Relaxed structures from a DFT study of Al on Y's site paired with one Y vacancy in Al3Y (P63/mmc)

They can include metastable forms and reference structures, such as a clean host or a free molecule. Learned potentials proposed many of the starting structures, and made any amorphous part.

A periodic cell (Al73Y22), relaxed in r2SCAN:
95
Lattice="6.2992 -10.9106 0 -6.2992 -10.9106 0 0 0 -13.7064" pbc="T T T"
Y -0.031 -18.226 -12.547
Al -1.79 -15.572 -12.547
Al 1.793 -15.641 -12.547
Y 3.14 -12.764 -12.547
Y -3.102 -12.721 -12.546
Al -0.003 -12.449 -12.547
Al -4.916 -10.18 -12.547
Al 4.996 -10.213 -12.547
Al -1.352 -10.08 -12.547
Al 1.313 -10.106 -12.547
Y 0.037 -7.276 -12.548
Al -3.124 -7.099 -12.547
Al 3.134 -6.967 -12.547
Al -1.747 -4.745 -12.547
Al 1.752 -4.66 -12.547
Al 0.028 -1.664 -12.547
Y 3.208 -9.101 -10.415
Al -0.011 -20.301 -10.263
Al 1.81 -17.224 -10.264
Al 3.165 -14.872 -10.278
Y 0.013 -14.533 -10.268
Al -4.922 -11.752 -10.252
Al 4.934 -11.747 -10.263
Y -3.189 -9.149 -10.269
Al -1.83 -17.178 -10.23
Al -3.151 -14.779 -10.25
Al -1.32 -11.608 -10.219
Al 1.383 -11.633 -10.25
Al -1.672 -6.398 -10.186
Al 1.711 -6.339 -10.165
Y -0.012 -3.692 -10.212
Al 0.047 -9.112 -10.149
Y 0 -18.219 -8.02
Al -1.745 -15.644 -7.953
Al 1.743 -15.644 -7.99
Y 3.147 -12.835 -8.04
Al 0.069 -12.397 -7.951
Al -5.029 -10.138 -7.973
Al 1.624 -10.054 -8
Al -1.3 -9.946 -7.962
Al -3.105 -7.148 -7.97
Al -1.862 -4.683 -7.965
Al 1.874 -4.569 -7.976
Al -0.057 -1.575 -7.964
Y -3.095 -12.669 -7.933
Al 4.734 -10.074 -7.935
Al 3.011 -7.346 -7.863
Al 0.057 -6.557 -7.904
Al -0.194 -20.21 -5.694
Al -1.759 -17.285 -5.694
Al 1.779 -17.216 -5.694
Al -3.078 -14.752 -5.694
Al 3.148 -14.827 -5.694
Y 0.043 -14.492 -5.694
Al -5.032 -11.688 -5.694
Al 4.743 -11.673 -5.694
Al -1.217 -11.48 -5.694
Al 1.58 -11.546 -5.694
Y -3.303 -9.165 -5.694
Y 0.366 -8.632 -5.692
Al -1.725 -6.358 -5.694
Al 1.829 -6.109 -5.694
Y -0.018 -3.637 -5.693
Y -3.095 -12.669 -3.454
Al 4.734 -10.074 -3.452
Al 3.013 -7.344 -3.524
Al 0.058 -6.552 -3.485
Y 0 -18.219 -3.368
Al -1.744 -15.643 -3.434
Al 1.742 -15.643 -3.397
Al 0.069 -12.399 -3.436
Al -5.029 -10.138 -3.414
Al 1.624 -10.057 -3.387
Al -1.3 -9.95 -3.425
Al -3.105 -7.148 -3.418
Al -1.864 -4.683 -3.423
Al 1.876 -4.569 -3.411
Al -0.057 -1.575 -3.423
Y 3.148 -12.835 -3.348
Al -1.83 -17.177 -1.158
Al -1.32 -11.61 -1.168
Al 0.047 -9.113 -1.24
Al -1.672 -6.398 -1.202
Al 1.711 -6.338 -1.223
Y -0.012 -3.692 -1.177
Al -0.011 -20.3 -1.125
Al 1.809 -17.223 -1.124
Al 3.164 -14.872 -1.109
Al -3.15 -14.778 -1.137
Y 0.013 -14.534 -1.118
Al -4.921 -11.752 -1.135
Al 4.933 -11.747 -1.124
Al 1.383 -11.634 -1.137
Y -3.189 -9.149 -1.118
Y 3.208 -9.101 -0.974

A periodic cell (Al73Y22), relaxed in r2SCAN:
95
Lattice="6.2992 -10.9106 0 -6.2992 -10.9106 0 0 0 -13.7064" pbc="T T T"
Y -0.017 -18.205 -12.564
Al 1.766 -15.585 -12.564
Al -1.774 -15.523 -12.564
Y -3.062 -12.7 -12.565
Y 3.151 -12.722 -12.565
Al 0.007 -12.431 -12.565
Al -4.865 -10.168 -12.565
Al 5.048 -10.206 -12.564
Al -1.34 -10.056 -12.565
Al 1.322 -10.089 -12.564
Y 0.036 -7.232 -12.565
Al -3.152 -7.057 -12.564
Al 3.166 -6.914 -12.564
Al -1.769 -4.688 -12.564
Al 1.785 -4.62 -12.564
Al 0.076 -1.662 -12.564
Y 3.245 -9.079 -10.479
Al 0.028 -20.273 -10.287
Al 1.773 -17.18 -10.264
Al 3.143 -14.816 -10.293
Al -4.884 -11.742 -10.26
Al 4.965 -11.742 -10.295
Al 1.399 -11.591 -10.266
Y -3.16 -9.109 -10.276
Al -1.801 -17.147 -10.239
Al -3.156 -14.765 -10.225
Y -0.012 -14.478 -10.233
Al -1.297 -11.562 -10.208
Al 0.085 -9.091 -10.19
Al -1.742 -6.317 -10.244
Al 1.755 -6.297 -10.232
Y -0.002 -3.689 -10.228
Y 3.156 -12.784 -8.058
Al -0.078 -6.623 -8.103
Y -0.01 -18.204 -8.003
Al 1.737 -15.6 -7.996
Al 0.103 -12.293 -7.956
Al -4.998 -10.121 -7.993
Al 4.783 -10.081 -8.013
Al 1.704 -9.935 -8
Al -3.117 -7.099 -7.986
Al -1.866 -4.635 -7.989
Al -0.045 -1.568 -7.978
Al -1.8 -15.646 -7.949
Y -3.058 -12.644 -7.898
Al -1.195 -9.754 -7.93
Al 2.999 -7.297 -7.927
Al 1.823 -4.702 -7.941
Al -0.068 -20.234 -5.711
Al -1.886 -17.261 -5.711
Al 1.779 -17.175 -5.711
Al -3.201 -14.835 -5.711
Al 3.145 -14.786 -5.711
Y -0.018 -14.444 -5.711
Al -5.021 -11.694 -5.711
Al 4.774 -11.691 -5.711
Al 1.638 -11.428 -5.711
Al -1.126 -11.315 -5.711
Y -3.265 -9.11 -5.711
Al 3.531 -9.016 -5.711
Y 0.652 -8.25 -5.71
Al -1.727 -6.31 -5.711
Y -0.028 -3.642 -5.712
Al -1.801 -15.646 -3.473
Y -3.058 -12.645 -3.525
Al 0.103 -12.293 -3.466
Al -1.195 -9.754 -3.492
Al 3 -7.298 -3.495
Al 1.822 -4.704 -3.482
Y -0.01 -18.204 -3.42
Al 1.738 -15.6 -3.427
Y 3.156 -12.785 -3.365
Al -4.998 -10.121 -3.43
Al 4.783 -10.081 -3.41
Al 1.707 -9.935 -3.422
Al -3.117 -7.099 -3.436
Al -1.864 -4.636 -3.434
Al -0.045 -1.568 -3.444
Al -0.079 -6.627 -3.314
Al 1.772 -17.18 -1.158
Al -1.801 -17.147 -1.183
Al -3.156 -14.766 -1.197
Y -0.012 -14.478 -1.19
Al -4.884 -11.742 -1.162
Al -1.297 -11.562 -1.215
Al 1.399 -11.591 -1.157
Al 0.085 -9.092 -1.233
Al -1.744 -6.316 -1.177
Al 1.757 -6.296 -1.189
Y -0.002 -3.69 -1.194
Al 0.028 -20.272 -1.135
Al 3.142 -14.817 -1.129
Al 4.966 -11.742 -1.127
Y -3.16 -9.109 -1.146
Y 3.246 -9.079 -0.943

A periodic cell (Al73Y22), relaxed in r2SCAN:
95
Lattice="6.2992 -10.9106 0 -6.2992 -10.9106 0 0 0 -13.7064" pbc="T T T"
Y 0.005 -18.159 -12.57
Al -1.832 -15.614 -12.591
Al 1.807 -15.55 -12.566
Al -0.034 -12.514 -12.56
Al -4.888 -10.122 -12.569
Al -1.377 -10.12 -12.56
Al -3.09 -7.01 -12.554
Al 3.095 -7.011 -12.556
Al 1.75 -4.708 -12.578
Al 0.038 -1.57 -12.56
Y -3.15 -12.78 -12.544
Y 3.163 -12.695 -12.546
Al 1.296 -10.141 -12.534
Al 4.995 -10.133 -12.549
Y 0.002 -7.295 -12.526
Al -1.748 -4.661 -12.547
Y 3.166 -9.116 -10.353
Al 0.036 -20.238 -10.3
Al -1.868 -17.2 -10.259
Al 1.876 -17.137 -10.296
Al 3.198 -14.769 -10.274
Y -0.04 -14.575 -10.254
Al -4.884 -11.693 -10.266
Al 1.354 -11.669 -10.254
Al 4.952 -11.681 -10.268
Y -3.148 -9.074 -10.293
Y 0.021 -3.595 -10.29
Al -3.202 -14.855 -10.247
Al -1.386 -11.663 -10.248
Al -0.004 -9.156 -10.18
Al -1.59 -6.311 -10.185
Al 1.645 -6.38 -10.133
Y 0.093 -18.154 -8.114
Al -1.843 -15.696 -7.968
Al 1.83 -15.567 -8.017
Y 3.157 -12.682 -7.97
Al -0.015 -12.437 -8.005
Al -4.927 -10.072 -7.984
Al 1.407 -9.996 -8
Al 4.901 -10.012 -7.994
Al -3.038 -7.062 -7.995
Al -1.688 -4.676 -8.015
Al 1.68 -4.741 -8.002
Al 0.015 -1.514 -8.011
Y -3.147 -12.773 -7.928
Al -1.338 -9.957 -7.949
Al 3.057 -7.349 -7.65
Al 1.014 -6.324 -5.959
Al 3.112 -9.823 -5.873
Al -1.479 -17.227 -5.775
Al -1.679 -6.284 -5.763
Al -0.105 -20.087 -5.712
Al 1.79 -17.16 -5.742
Al -3.266 -15.093 -5.67
Al 3.194 -14.805 -5.729
Y -0.001 -14.522 -5.722
Al 1.301 -11.749 -5.724
Al 4.997 -11.676 -5.717
Al -4.931 -11.604 -5.718
Al -1.364 -11.592 -5.711
Y -3.177 -9.07 -5.672
Al 0.136 -9.061 -5.695
Y -0.031 -3.491 -5.743
Y 2.807 -7.552 -3.985
Al -1.899 -15.757 -3.463
Y -3.169 -12.763 -3.483
Al 4.8 -9.997 -3.457
Al -0.297 -7.377 -3.503
Al 1.569 -4.783 -3.457
Y 0.116 -18.144 -3.354
Al 1.851 -15.565 -3.431
Y 3.164 -12.747 -3.446
Al 0.005 -12.462 -3.42
Al -4.977 -10.075 -3.426
Al -1.345 -10.075 -3.43
Al 1.433 -10.139 -3.431
Al -3.084 -7.004 -3.437
Al -1.661 -4.662 -3.441
Al -0.026 -1.517 -3.418
Al 1.556 -6.415 -1.284
Al -1.914 -17.261 -1.219
Al -3.232 -14.854 -1.171
Y -0.045 -14.594 -1.185
Al 0.037 -9.169 -1.207
Al -1.594 -6.281 -1.184
Al 0.01 -20.233 -1.129
Al 1.881 -17.134 -1.126
Al 3.212 -14.77 -1.144
Al -4.887 -11.695 -1.144
Al -1.404 -11.694 -1.148
Al 1.354 -11.71 -1.131
Al 4.943 -11.687 -1.145
Y -3.131 -9.07 -1.142
Y 0.004 -3.572 -1.121
Y 3.151 -9.177 -0.971

A periodic cell (Al73Y22), relaxed in r2SCAN:
95
Lattice="6.2992 -10.9106 0 -6.2992 -10.9106 0 0 0 -13.7064" pbc="T T T"
Y 0.011 -18.183 -12.578
Al -1.825 -15.621 -12.576
Al 1.82 -15.566 -12.561
Al -0.037 -12.483 -12.555
Al -4.924 -10.156 -12.572
Al 4.958 -10.16 -12.565
Al -1.378 -10.098 -12.57
Al 1.291 -10.114 -12.559
Y 0.017 -7.278 -12.578
Al -3.085 -7.021 -12.557
Al 3.11 -7.013 -12.573
Al 1.763 -4.71 -12.579
Al 0.008 -1.607 -12.557
Y -3.155 -12.773 -12.53
Y 3.13 -12.705 -12.54
Al -1.737 -4.673 -12.544
Y 3.167 -9.13 -10.366
Al 0.017 -20.28 -10.313
Al 1.904 -17.154 -10.3
Al 3.234 -14.787 -10.264
Y -0.013 -14.559 -10.256
Al -4.909 -11.729 -10.262
Al 4.934 -11.718 -10.268
Y -3.184 -9.094 -10.316
Y 0.043 -3.63 -10.272
Al -1.862 -17.229 -10.237
Al -3.199 -14.888 -10.216
Al -1.4 -11.631 -10.242
Al 1.336 -11.614 -10.247
Al -0.021 -9.065 -10.163
Al -1.515 -6.374 -10.166
Al 1.638 -6.404 -10.149
Y 0.131 -18.199 -8.131
Al -1.791 -15.715 -7.987
Al 1.874 -15.601 -8.023
Y 3.124 -12.68 -7.966
Al -0.033 -12.378 -8.013
Al -4.949 -10.124 -7.989
Al 4.894 -10.054 -8.001
Al -1.385 -9.934 -7.951
Al 1.383 -9.911 -7.956
Al -3.017 -7.11 -7.997
Al -1.635 -4.728 -7.977
Al -0.009 -1.574 -7.985
Y -3.156 -12.808 -7.921
Al 1.745 -4.874 -7.914
Al 0.171 -7.209 -7.779
Al 3.17 -7.406 -7.658
Al 3.145 -9.808 -5.866
Al -1.394 -17.22 -5.793
Y 0.027 -14.475 -5.763
Al -1.628 -6.372 -5.753
Al -0.122 -20.127 -5.724
Al 1.801 -17.18 -5.738
Al -3.189 -15.098 -5.68
Al 3.2 -14.816 -5.745
Al -4.955 -11.658 -5.713
Al 1.276 -11.67 -5.73
Al 4.977 -11.735 -5.702
Al -1.38 -11.54 -5.711
Y -3.249 -9.099 -5.682
Y 0.034 -3.623 -5.668
Al -0.011 -8.939 -5.574
Y 2.641 -7.369 -4.242
Al -1.795 -15.734 -3.478
Y -3.144 -12.718 -3.473
Y 3.113 -12.734 -3.457
Al 1.427 -10.055 -3.457
Al 4.732 -9.981 -3.493
Al -0.127 -6.553 -3.511
Y 0.104 -18.185 -3.357
Al 1.797 -15.588 -3.443
Al -0.011 -12.423 -3.425
Al -5.015 -10.109 -3.433
Al -1.393 -10.029 -3.414
Al -3.045 -7.045 -3.448
Al -1.824 -4.556 -3.425
Al 1.787 -4.581 -3.375
Al -0.043 -1.56 -3.42
Al 0.012 -9.106 -1.263
Al 1.628 -6.394 -1.301
Al -1.902 -17.232 -1.25
Y -0.018 -14.57 -1.162
Al 4.904 -11.704 -1.155
Al -1.628 -6.295 -1.199
Al -0.025 -20.264 -1.141
Al 1.873 -17.141 -1.143
Al -3.177 -14.807 -1.143
Al 3.177 -14.759 -1.127
Al -4.923 -11.718 -1.138
Al -1.403 -11.68 -1.139
Al 1.342 -11.67 -1.142
Y -3.178 -9.087 -1.13
Y -0.003 -3.61 -1.137
Y 3.136 -9.144 -1.018

A periodic cell (Al73Y22), relaxed in r2SCAN:
95
Lattice="6.2992 -10.9106 0 -6.2992 -10.9106 0 0 0 -13.7064" pbc="T T T"
Y 0.032 -18.127 -12.572
Al -1.792 -15.54 -12.56
Al 1.838 -15.52 -12.555
Y -3.132 -12.728 -12.567
Al -0.017 -12.461 -12.554
Al -4.862 -10.09 -12.575
Al -1.382 -10.07 -12.565
Al 1.285 -10.107 -12.552
Al 5.035 -10.114 -12.566
Al -3.067 -6.979 -12.565
Al 3.126 -6.939 -12.564
Al -1.721 -4.631 -12.556
Al 1.773 -4.649 -12.566
Al 0.052 -1.549 -12.567
Y 3.157 -12.66 -12.546
Y 0.034 -7.257 -12.545
Y 3.186 -9.093 -10.452
Al 0.043 -20.188 -10.295
Al -1.791 -17.145 -10.28
Al 1.892 -17.115 -10.285
Al 3.242 -14.766 -10.269
Al -4.889 -11.653 -10.275
Al -1.372 -11.617 -10.25
Al 4.963 -11.645 -10.281
Y -3.138 -9.04 -10.294
Y 0.036 -3.555 -10.288
Al -3.165 -14.804 -10.248
Y 0.032 -14.505 -10.25
Al 1.356 -11.589 -10.245
Al 0.021 -9.113 -10.173
Al -1.572 -6.287 -10.188
Al 1.66 -6.332 -10.16
Y 0.116 -18.103 -8.059
Al -1.789 -15.631 -7.972
Al 1.878 -15.551 -7.993
Y 3.157 -12.683 -8.018
Al 0.033 -12.364 -7.966
Al -4.948 -10.033 -7.987
Al -1.373 -9.954 -7.983
Al 4.826 -9.951 -7.997
Al 3.296 -7.276 -8.041
Al -2.999 -7.051 -7.98
Al -1.618 -4.69 -7.974
Al 1.737 -4.685 -8.017
Al -0.027 -1.466 -7.999
Y -3.156 -12.727 -7.949
Al 1.523 -9.803 -7.891
Y 1.305 -6.861 -5.903
Al -0.082 -20.063 -5.713
Al -1.805 -17.354 -5.717
Al 1.833 -17.12 -5.721
Al -3.268 -15.018 -5.714
Al 3.197 -14.733 -5.705
Y -0.013 -14.559 -5.726
Al -1.374 -11.697 -5.709
Al -4.989 -11.58 -5.713
Al 1.426 -11.645 -5.694
Al 4.866 -11.572 -5.718
Al -0.1 -9.397 -5.668
Al 3.257 -9.249 -5.705
Y -3.188 -9.058 -5.654
Al -1.71 -6.209 -5.686
Y -0.007 -3.455 -5.719
Al -1.839 -15.662 -3.457
Y -3.184 -12.777 -3.479
Al 1.524 -9.848 -3.482
Al -0.513 -7.594 -3.533
Al 3.134 -7.312 -3.458
Al 1.616 -4.861 -3.483
Y 0.079 -18.101 -3.37
Al 1.819 -15.485 -3.417
Y 3.162 -12.669 -3.403
Al 0.046 -12.47 -3.433
Al -1.4 -10.188 -3.404
Al -4.975 -10.048 -3.424
Al 4.816 -9.952 -3.423
Al -3.16 -6.931 -3.424
Al -1.665 -4.614 -3.432
Al -0.041 -1.47 -3.425
Al -1.841 -17.176 -1.169
Al -3.211 -14.851 -1.198
Al -4.893 -11.661 -1.152
Al -1.376 -11.663 -1.152
Al 1.357 -11.621 -1.161
Al 0.033 -9.159 -1.223
Y -3.124 -9.026 -1.168
Al 1.616 -6.367 -1.243
Al -1.583 -6.246 -1.215
Al 0.033 -20.188 -1.131
Al 1.867 -17.093 -1.129
Al 3.221 -14.74 -1.139
Y -0.009 -14.541 -1.143
Al 4.954 -11.651 -1.131
Y 0.028 -3.559 -1.139
Y 3.178 -9.103 -0.965

A periodic cell (Al73Y22), relaxed in r2SCAN:
95
Lattice="6.2992 -10.9106 0 -6.2992 -10.9106 0 0 0 -13.7064" pbc="T T T"
Y -0.062 -18.218 -12.565
Al 1.753 -15.643 -12.565
Al -1.786 -15.537 -12.565
Y 3.145 -12.774 -12.565
Y -3.083 -12.696 -12.565
Al 0.006 -12.461 -12.565
Al -4.903 -10.17 -12.565
Al 5.02 -10.214 -12.565
Al -1.348 -10.072 -12.565
Al 1.309 -10.11 -12.565
Y 0.026 -7.262 -12.565
Al -3.158 -7.097 -12.565
Al 3.136 -6.919 -12.565
Al -1.788 -4.76 -12.565
Al 1.762 -4.627 -12.565
Al 0.044 -1.665 -12.565
Y 3.221 -9.083 -10.479
Al -0.011 -20.273 -10.272
Al 1.749 -17.244 -10.257
Al 3.133 -14.892 -10.296
Al 4.94 -11.754 -10.289
Al -4.922 -11.745 -10.276
Al 1.406 -11.623 -10.278
Y -3.182 -9.151 -10.281
Al -1.832 -17.147 -10.231
Al -3.149 -14.756 -10.248
Y -0.005 -14.516 -10.248
Al -1.28 -11.576 -10.243
Al 0.076 -9.098 -10.18
Al -1.679 -6.412 -10.179
Al 1.686 -6.299 -10.207
Y -0.041 -3.703 -10.24
Y 3.145 -12.847 -8.069
Y -0.077 -18.235 -7.962
Al 1.708 -15.658 -7.994
Y -3.043 -12.579 -7.972
Al 0.106 -12.329 -7.97
Al -5.029 -10.141 -8.002
Al 4.733 -10.11 -7.986
Al 1.72 -10.007 -8.017
Al -1.241 -9.848 -7.966
Al 2.953 -7.275 -7.99
Al -3.154 -7.157 -7.986
Al -1.906 -4.7 -7.988
Al 1.87 -4.462 -7.985
Al -0.051 -1.6 -7.986
Al -1.808 -15.665 -7.877
Al 0.098 -6.434 -7.878
Al -0.08 -20.308 -5.712
Al 1.764 -17.212 -5.712
Al 3.138 -14.832 -5.712
Al -3.075 -14.56 -5.712
Y 0.056 -14.41 -5.712
Al -4.993 -11.756 -5.712
Al 4.739 -11.712 -5.712
Al 1.647 -11.493 -5.712
Al -1.138 -11.387 -5.712
Y -3.286 -9.165 -5.712
Al 3.683 -8.599 -5.711
Y 0.525 -8.511 -5.712
Al -1.75 -6.384 -5.712
Al 2.143 -6.03 -5.712
Y -0.037 -3.689 -5.712
Y -0.077 -18.235 -3.462
Al -1.808 -15.664 -3.546
Y -3.043 -12.579 -3.452
Al 0.107 -12.329 -3.454
Al -1.241 -9.848 -3.457
Al 0.098 -6.434 -3.546
Al 1.708 -15.658 -3.43
Y 3.145 -12.847 -3.355
Al -5.028 -10.141 -3.422
Al 4.733 -10.11 -3.438
Al 1.72 -10.007 -3.407
Al 2.953 -7.274 -3.434
Al -3.154 -7.157 -3.437
Al -1.907 -4.7 -3.436
Al 1.87 -4.462 -3.439
Al -0.051 -1.6 -3.437
Al -0.011 -20.273 -1.152
Al 1.749 -17.244 -1.167
Al -1.832 -17.147 -1.193
Al -3.149 -14.756 -1.176
Y -0.005 -14.516 -1.176
Al -1.28 -11.576 -1.181
Al 0.076 -9.098 -1.244
Al -1.679 -6.412 -1.245
Al 1.686 -6.299 -1.216
Y -0.041 -3.703 -1.184
Al 3.133 -14.892 -1.128
Al 4.94 -11.754 -1.135
Al -4.922 -11.745 -1.147
Al 1.406 -11.623 -1.146
Y -3.182 -9.151 -1.142
Y 3.221 -9.083 -0.945

A periodic cell (Al73Y22), relaxed in r2SCAN:
95
Lattice="6.2992 -10.9106 0 -6.2992 -10.9106 0 0 0 -13.7064" pbc="T T T"
Al 1.779 -15.625 -12.556
Al -1.798 -15.55 -12.555
Y 3.134 -12.759 -12.573
Y -3.124 -12.718 -12.567
Al -0.019 -12.473 -12.561
Al -4.914 -10.154 -12.569
Al 4.995 -10.188 -12.567
Al -1.369 -10.095 -12.568
Al 1.291 -10.122 -12.565
Al -3.131 -7.078 -12.558
Al 3.114 -6.944 -12.553
Al -1.771 -4.738 -12.566
Al 1.748 -4.652 -12.566
Al 0.026 -1.628 -12.576
Y -0.039 -18.198 -12.546
Y 0.02 -7.285 -12.547
Y 3.186 -9.096 -10.453
Al -0.014 -20.269 -10.283
Al 1.829 -17.219 -10.27
Al 3.188 -14.875 -10.286
Al -3.207 -14.799 -10.251
Y -0.003 -14.57 -10.25
Al -4.933 -11.733 -10.277
Al 1.371 -11.67 -10.281
Al 4.924 -11.737 -10.296
Y -3.184 -9.137 -10.29
Y -0.022 -3.645 -10.296
Al -1.867 -17.174 -10.246
Al -1.342 -11.652 -10.249
Al 0.033 -9.154 -10.161
Al -1.622 -6.379 -10.189
Al 1.619 -6.347 -10.174
Y 3.155 -12.842 -8.06
Y -0.018 -18.186 -8.02
Al -1.858 -15.642 -7.967
Al 1.827 -15.644 -7.994
Y -3.136 -12.698 -7.95
Al 0.062 -12.43 -7.973
Al -5.025 -10.127 -8
Al 1.667 -10.1 -8.042
Al 4.751 -10.087 -7.999
Al -1.356 -10.046 -8.017
Al -3.028 -7.138 -7.975
Al -1.675 -4.761 -7.981
Al 1.65 -4.719 -7.985
Al -0.066 -1.582 -7.988
Al 2.97 -7.301 -7.893
Y 0.313 -8.584 -5.902
Al -0.125 -20.221 -5.719
Al -1.783 -17.208 -5.695
Al 1.777 -17.197 -5.706
Al -3.138 -14.757 -5.71
Al 3.161 -14.82 -5.722
Y 0.021 -14.505 -5.727
Al -5.045 -11.683 -5.714
Al 4.755 -11.692 -5.714
Al 1.545 -11.556 -5.718
Al -1.209 -11.457 -5.715
Y -3.292 -9.15 -5.72
Al 3.357 -9.082 -5.707
Al -1.76 -6.298 -5.688
Al 1.806 -6.099 -5.669
Y -0.031 -3.594 -5.655
Y -3.108 -12.648 -3.481
Al 0.063 -12.373 -3.458
Al -1.263 -9.856 -3.483
Al 1.618 -9.944 -3.458
Al 3.009 -7.28 -3.484
Al 0.039 -6.64 -3.535
Y -0.028 -18.198 -3.404
Al -1.757 -15.599 -3.435
Al 1.739 -15.627 -3.418
Y 3.136 -12.812 -3.371
Al -5.029 -10.113 -3.426
Al 4.746 -10.078 -3.424
Al -3.118 -7.133 -3.434
Al -1.859 -4.681 -3.425
Al 1.842 -4.578 -3.405
Al -0.067 -1.551 -3.425
Al -1.838 -17.159 -1.163
Al -3.168 -14.771 -1.153
Al -4.928 -11.727 -1.153
Al -1.325 -11.589 -1.199
Al 1.374 -11.613 -1.17
Al 0.041 -9.101 -1.244
Al -1.663 -6.389 -1.217
Al 1.667 -6.333 -1.225
Y -0.027 -3.666 -1.17
Al -0.013 -20.259 -1.132
Al 1.795 -17.214 -1.141
Al 3.156 -14.864 -1.13
Y 0.008 -14.516 -1.144
Al 4.92 -11.728 -1.132
Y -3.184 -9.129 -1.141
Y 3.191 -9.085 -0.966
